Relaxed surfaces of NiSiMg (P4/nmm)

Miller indices refer to the conventional cell with roughly a = 3.8 Å, c = 6.0 Å. A slab's termination, or an adsorbate's site, needn't be the most stable one. Unless it was free, the lattice is the bulk crystal's, which may come from another functional.

A (001) slab (4 Mg, 4 Ni and 4 Si atoms), relaxed in r2SCAN:
12
Lattice="3.8539 0 0 0 3.8539 0 0 0 24.2591" pbc="T T F"
Mg 2.89 2.89 7.289
Si 0.963 0.963 7.863
Ni 2.89 0.963 9.15
Ni 0.963 2.89 9.15
Si 2.89 2.89 10.41
Mg 0.963 0.963 11.096
Mg 2.89 2.89 13.164
Si 0.963 0.963 13.849
Ni 2.89 0.963 15.109
Ni 0.963 2.89 15.109
Si 2.89 2.89 16.396
Mg 0.963 0.963 16.97

A (001) slab with H added as an adsorbate (1 H, 16 Mg, 16 Ni and 16 Si atoms), relaxed in r2SCAN with the first 24 atoms held:
49
Lattice="7.7079 0 0 0 7.7079 0 0 0 24.2591" pbc="T T F"
Mg 2.89 2.89 6.039
Mg 6.744 2.89 6.039
Mg 2.89 6.744 6.039
Mg 6.744 6.744 6.039
Si 0.963 0.963 6.613
Si 4.817 0.963 6.613
Si 0.963 4.817 6.613
Si 4.817 4.817 6.613
Ni 2.89 0.963 7.9
Ni 6.744 0.963 7.9
Ni 0.963 2.89 7.9
Ni 4.817 2.89 7.9
Ni 2.89 4.817 7.9
Ni 6.744 4.817 7.9
Ni 0.963 6.744 7.9
Ni 4.817 6.744 7.9
Si 2.89 2.89 9.16
Si 6.744 2.89 9.16
Si 2.89 6.744 9.16
Si 6.744 6.744 9.16
Mg 0.963 0.963 9.846
Mg 4.817 0.963 9.846
Mg 0.963 4.817 9.846
Mg 4.817 4.817 9.846
Mg 2.892 2.892 11.927
Mg 6.745 2.891 11.937
Mg 2.891 6.745 11.937
Mg 6.745 6.745 11.933
Si 0.979 0.979 12.608
Si 4.803 0.98 12.609
Si 0.98 4.803 12.609
Si 4.803 4.803 12.61
Ni 6.745 0.987 13.835
Ni 6.745 4.795 13.836
Ni 0.987 6.745 13.835
Ni 4.795 6.745 13.836
Ni 2.891 0.989 13.947
Ni 0.989 2.891 13.947
Ni 4.794 2.891 13.95
Ni 2.891 4.794 13.95
Si 6.745 6.745 15.086
Si 2.891 2.891 15.229
Si 6.747 2.891 15.194
Si 2.891 6.747 15.194
Mg 0.911 0.911 15.712
Mg 4.872 0.91 15.711
Mg 0.91 4.872 15.711
Mg 4.873 4.873 15.712
H 2.884 2.884 16.777

A (001) slab with H added as an adsorbate (1 H, 16 Mg, 16 Ni and 16 Si atoms), relaxed in r2SCAN with the first 24 atoms held:
49
Lattice="7.7079 0 0 0 7.7079 0 0 0 24.2591" pbc="T T F"
Mg 2.89 2.89 6.039
Mg 6.744 2.89 6.039
Mg 2.89 6.744 6.039
Mg 6.744 6.744 6.039
Si 0.963 0.963 6.613
Si 4.817 0.963 6.613
Si 0.963 4.817 6.613
Si 4.817 4.817 6.613
Ni 2.89 0.963 7.9
Ni 6.744 0.963 7.9
Ni 0.963 2.89 7.9
Ni 4.817 2.89 7.9
Ni 2.89 4.817 7.9
Ni 6.744 4.817 7.9
Ni 0.963 6.744 7.9
Ni 4.817 6.744 7.9
Si 2.89 2.89 9.16
Si 6.744 2.89 9.16
Si 2.89 6.744 9.16
Si 6.744 6.744 9.16
Mg 0.963 0.963 9.846
Mg 4.817 0.963 9.846
Mg 0.963 4.817 9.846
Mg 4.817 4.817 9.846
Mg 2.875 2.875 11.921
Mg 6.76 2.875 11.921
Mg 2.875 6.76 11.921
Mg 6.76 6.76 11.921
Si 0.963 0.963 12.611
Si 4.817 0.963 12.615
Si 0.963 4.817 12.615
Si 4.817 4.817 12.589
Ni 4.817 2.896 13.831
Ni 2.896 4.817 13.831
Ni 6.739 4.817 13.831
Ni 4.817 6.739 13.831
Ni 2.877 0.963 13.902
Ni 6.758 0.963 13.902
Ni 0.963 2.877 13.902
Ni 0.963 6.758 13.902
Si 2.904 2.904 15.112
Si 6.731 2.904 15.112
Si 2.904 6.731 15.112
Si 6.731 6.731 15.112
Mg 4.817 0.963 15.717
Mg 0.963 4.817 15.717
Mg 4.817 4.817 15.733
Mg 0.963 0.963 15.996
H 0.963 0.963 17.742

A (001) slab with CO added as an adsorbate (1 C, 16 Mg, 16 Ni, 1 O and 16 Si atoms), relaxed in r2SCAN with the first 24 atoms held:
50
Lattice="7.7079 0 0 0 7.7079 0 0 0 24.2591" pbc="T T F"
Mg 2.89 2.89 6.039
Mg 6.744 2.89 6.039
Mg 2.89 6.744 6.039
Mg 6.744 6.744 6.039
Si 0.963 0.963 6.613
Si 4.817 0.963 6.613
Si 0.963 4.817 6.613
Si 4.817 4.817 6.613
Ni 2.89 0.963 7.9
Ni 6.744 0.963 7.9
Ni 0.963 2.89 7.9
Ni 4.817 2.89 7.9
Ni 2.89 4.817 7.9
Ni 6.744 4.817 7.9
Ni 0.963 6.744 7.9
Ni 4.817 6.744 7.9
Si 2.89 2.89 9.16
Si 6.744 2.89 9.16
Si 2.89 6.744 9.16
Si 6.744 6.744 9.16
Mg 0.963 0.963 9.846
Mg 4.817 0.963 9.846
Mg 0.963 4.817 9.846
Mg 4.817 4.817 9.846
Mg 2.886 2.894 11.931
Mg 6.745 2.892 11.908
Mg 2.872 6.736 11.91
Mg 6.748 6.74 11.941
Si 0.958 0.957 12.6
Si 4.824 0.965 12.592
Si 0.957 4.825 12.6
Si 4.814 4.804 12.626
Ni 0.951 2.892 13.841
Ni 4.776 6.747 13.831
Ni 2.886 0.927 13.855
Ni 6.755 0.968 13.897
Ni 4.846 2.877 13.869
Ni 6.755 4.817 13.907
Ni 2.865 4.853 13.906
Ni 0.976 6.748 13.905
Si 2.884 2.875 15.02
Si 6.762 2.876 15.147
Si 6.717 6.748 15.106
Si 2.894 6.762 15.243
Mg 4.804 0.933 15.721
Mg 4.791 4.848 15.705
Mg 0.974 0.936 15.881
Mg 0.975 4.901 15.862
C 0.123 2.789 16.793
O 0.463 3.784 17.473

A (001) slab with CO added as an adsorbate (1 C, 16 Mg, 16 Ni, 1 O and 16 Si atoms), relaxed in r2SCAN with the first 24 atoms held:
50
Lattice="7.7079 0 0 0 7.7079 0 0 0 24.2591" pbc="T T F"
Mg 2.89 2.89 6.039
Mg 6.744 2.89 6.039
Mg 2.89 6.744 6.039
Mg 6.744 6.744 6.039
Si 0.963 0.963 6.613
Si 4.817 0.963 6.613
Si 0.963 4.817 6.613
Si 4.817 4.817 6.613
Ni 2.89 0.963 7.9
Ni 6.744 0.963 7.9
Ni 0.963 2.89 7.9
Ni 4.817 2.89 7.9
Ni 2.89 4.817 7.9
Ni 6.744 4.817 7.9
Ni 0.963 6.744 7.9
Ni 4.817 6.744 7.9
Si 2.89 2.89 9.16
Si 6.744 2.89 9.16
Si 2.89 6.744 9.16
Si 6.744 6.744 9.16
Mg 0.963 0.963 9.846
Mg 4.817 0.963 9.846
Mg 0.963 4.817 9.846
Mg 4.817 4.817 9.846
Mg 2.9 2.896 11.924
Mg 6.738 2.882 11.925
Mg 2.9 6.739 11.924
Mg 6.738 6.753 11.925
Si 0.963 0.963 12.586
Si 4.832 0.963 12.605
Si 0.971 4.817 12.603
Si 4.799 4.817 12.624
Ni 2.902 0.963 13.824
Ni 6.739 4.817 13.821
Ni 6.758 0.963 13.891
Ni 0.951 2.882 13.871
Ni 4.834 2.883 13.918
Ni 2.876 4.817 13.89
Ni 0.951 6.753 13.871
Ni 4.834 6.752 13.918
Si 2.873 2.849 15.101
Si 2.873 6.785 15.101
Si 6.764 2.915 15.175
Si 6.764 6.72 15.175
Mg 0.939 4.817 15.722
Mg 4.837 4.817 15.716
Mg 0.932 0.963 15.813
Mg 4.938 0.963 15.793
C 2.768 0.963 16.921
O 3.813 0.963 17.537

A (001) slab with CO added as an adsorbate (1 C, 16 Mg, 16 Ni, 1 O and 16 Si atoms), relaxed in r2SCAN with the first 24 atoms held:
50
Lattice="7.7079 0 0 0 7.7079 0 0 0 24.2591" pbc="T T F"
Mg 2.89 2.89 6.039
Mg 6.744 2.89 6.039
Mg 2.89 6.744 6.039
Mg 6.744 6.744 6.039
Si 0.963 0.963 6.613
Si 4.817 0.963 6.613
Si 0.963 4.817 6.613
Si 4.817 4.817 6.613
Ni 2.89 0.963 7.9
Ni 6.744 0.963 7.9
Ni 0.963 2.89 7.9
Ni 4.817 2.89 7.9
Ni 2.89 4.817 7.9
Ni 6.744 4.817 7.9
Ni 0.963 6.744 7.9
Ni 4.817 6.744 7.9
Si 2.89 2.89 9.16
Si 6.744 2.89 9.16
Si 2.89 6.744 9.16
Si 6.744 6.744 9.16
Mg 0.963 0.963 9.846
Mg 4.817 0.963 9.846
Mg 0.963 4.817 9.846
Mg 4.817 4.817 9.846
Mg 2.891 2.89 11.908
Mg 6.745 2.89 11.944
Mg 2.891 6.744 11.944
Mg 6.745 6.744 11.924
Si 0.965 0.963 12.61
Si 4.818 0.964 12.609
Si 0.965 4.817 12.61
Si 4.818 4.817 12.609
Ni 2.892 0.981 13.892
Ni 6.746 0.959 13.874
Ni 0.984 2.89 13.891
Ni 4.802 2.89 13.893
Ni 2.892 4.799 13.892
Ni 6.746 4.822 13.874
Ni 0.961 6.744 13.875
Ni 4.823 6.744 13.873
Si 6.747 2.89 15.14
Si 2.892 6.744 15.141
Si 2.894 2.89 15.167
Si 6.746 6.744 15.203
Mg 0.938 0.937 15.734
Mg 4.848 0.935 15.733
Mg 0.938 4.844 15.734
Mg 4.848 4.846 15.733
C 2.891 2.89 16.982
O 2.888 2.89 18.166
